Relaxed structures: Ag6TaNbS8

One point defect at a time was put into Ag6TaNbS8: S vacancy (next to 3 Ag and 1 Nb); Ag vacancy (site 2 of 3); Cu interstitial. The perfect cell has 32 atoms. Its lattice was held, and the atoms relaxed.

A neutral S vacancy (next to 3 Ag and 1 Nb) in Ag6TaNbS8 (P-4m2), 32-atom cell, relaxed in r2SCAN:
31
Lattice="0 -8.5818 -6.0675 -8.5818 0 -6.0675 8.5818 0 -6.0675" pbc="T T T"
Ag 0 -8.518 -18.117
S 0 -6.631 -16.407
Nb 0 -8.507 -15.019
S -1.859 -8.49 -13.617
S 1.859 -8.49 -13.617
Ag 0 -7.893 -11.699
S -4.081 -6.267 -10.469
S 4.081 -6.267 -10.469
S -4.182 -2.451 -10.477
S 4.182 -2.451 -10.477
S 0 -1.824 -10.295
Ag -1.474 -6.405 -9.61
Ag 1.474 -6.405 -9.61
Ta -4.146 -4.359 -9.154
Ta 4.146 -4.359 -9.154
Ag -6.346 -2.156 -9.153
Ag 6.346 -2.156 -9.153
Ag -6.286 -6.539 -9.128
Ag 6.286 -6.539 -9.128
Ag -2.123 -2.081 -8.903
Ag 2.123 -2.081 -8.903
S -2.224 -4.415 -7.86
S 2.224 -4.415 -7.86
S -1.91 -8.56 -7.762
S 1.91 -8.56 -7.762
S -6.039 -4.353 -7.818
S 6.039 -4.353 -7.818
Ag -4.128 -4.408 -6.114
Ag 4.128 -4.408 -6.114
S 0 -1.888 -4.4
Nb 0 -0.189 -2.898

A neutral S vacancy (next to 3 Ag and 1 Nb) in Ag6TaNbS8 (P-4m2), 32-atom cell, relaxed in PBEsol:
31
Lattice="0 -8.4094 -5.9457 -8.4094 0 -5.9457 8.4094 0 -5.9457" pbc="T T T"
Ag 0 -8.354 -17.755
S 0 -6.465 -16.117
Nb 0 -8.34 -14.73
S -1.862 -8.325 -13.335
S 1.862 -8.325 -13.335
Ag 0 -7.812 -11.514
S -4.013 -6.172 -10.286
S 4.013 -6.172 -10.286
S -4.113 -2.353 -10.291
S 4.113 -2.353 -10.291
S 0 -1.829 -10.129
Ag -1.515 -6.278 -9.357
Ag 1.515 -6.278 -9.357
Ta -4.074 -4.264 -8.968
Ta 4.074 -4.264 -8.968
Ag -6.225 -2.119 -8.962
Ag 6.225 -2.119 -8.962
Ag -6.176 -6.391 -8.942
Ag 6.176 -6.391 -8.942
Ag -2.081 -2.045 -8.755
Ag 2.081 -2.045 -8.755
S -2.153 -4.314 -7.667
S 2.153 -4.314 -7.667
S -1.907 -8.385 -7.585
S 1.907 -8.385 -7.585
S -5.97 -4.259 -7.63
S 5.97 -4.259 -7.63
Ag -4.071 -4.303 -5.989
Ag 4.071 -4.303 -5.989
S 0 -1.882 -4.339
Nb 0 -0.18 -2.844

A neutral Ag vacancy (site 2 of 3) in Ag6TaNbS8 (P-4m2), 32-atom cell, relaxed in r2SCAN:
{"group": "I-42m", "cell": {"a": 12.136, "c": 12.135}, "sites": [["Ag", "2b", 0, 0, 0.5], ["Ag", "4c", 0, 0.5, 0], ["Ag", "16j", 0.0068, 0.2495, 0.7524], ["Nb", "4d", 0, 0.5, 0.25], ["S", "8i", 0.107, 0.107, 0.8657], ["S", "8i", 0.1107, 0.1107, 0.3588], ["S", "16j", 0.1094, 0.3876, 0.1391], ["Ta", "4e", 0, 0, 0.2471]]}

A neutral Ag vacancy (site 2 of 3) in Ag6TaNbS8 (P-4m2), 32-atom cell, relaxed in PBEsol:
{"group": "I-42m", "cell": {"a": 11.893, "c": 11.891}, "sites": [["Ag", "2b", 0, 0, 0.5], ["Ag", "4c", 0, 0.5, 0], ["Ag", "16j", 0.0055, 0.2496, 0.7519], ["Nb", "4d", 0, 0.5, 0.25], ["S", "8i", 0.1091, 0.1091, 0.8671], ["S", "8i", 0.1131, 0.1131, 0.3618], ["S", "16j", 0.1117, 0.3855, 0.1369], ["Ta", "4e", 0, 0, 0.248]]}

A neutral Cu interstitial in Ag6TaNbS8 (P-4m2), 32-atom cell, relaxed in r2SCAN:
33
Lattice="0 -8.5818 -6.0675 -8.5818 0 -6.0675 8.5818 0 -6.0675" pbc="T T T"
S 0.013 -6.706 -16.53
Ag -2.055 -6.462 -15.064
Cu -4.219 -4.363 -12.135
S -4.217 -6.164 -10.662
S -4.184 -2.513 -10.657
S 0.122 -1.95 -10.463
S 0.078 -6.744 -10.433
S 4.374 -6.268 -10.366
S 4.359 -2.516 -10.367
Ag -6.36 -6.465 -9.265
Ag -2.13 -6.537 -9.206
Ta -4.189 -4.351 -9.2
Ag -2.046 -2.22 -9.171
Ag -6.335 -2.2 -9.148
Ag 2.209 -2.237 -9.053
Nb 0.077 -0.036 -9.114
Ag 2.21 -6.526 -9.032
Ta 4.35 -4.393 -9.003
Ag 6.475 -2.231 -8.938
S -6.066 -4.353 -7.836
S -2.314 -4.381 -7.837
S -1.838 -0.086 -7.769
S 2.001 -0.011 -7.752
S 2.512 -4.392 -7.546
S 6.163 -4.371 -7.541
Ag -4.176 -4.406 -6.068
Ag 2.143 -2.13 -6.067
Ag -8.554 -0.028 -6.067
Ag 0.016 -0.017 -6.067
S 0.018 -2.001 -4.382
Nb 0.036 -0.078 -3.02
S 1.95 -0.115 -1.672
S -1.877 -0.02 -1.672
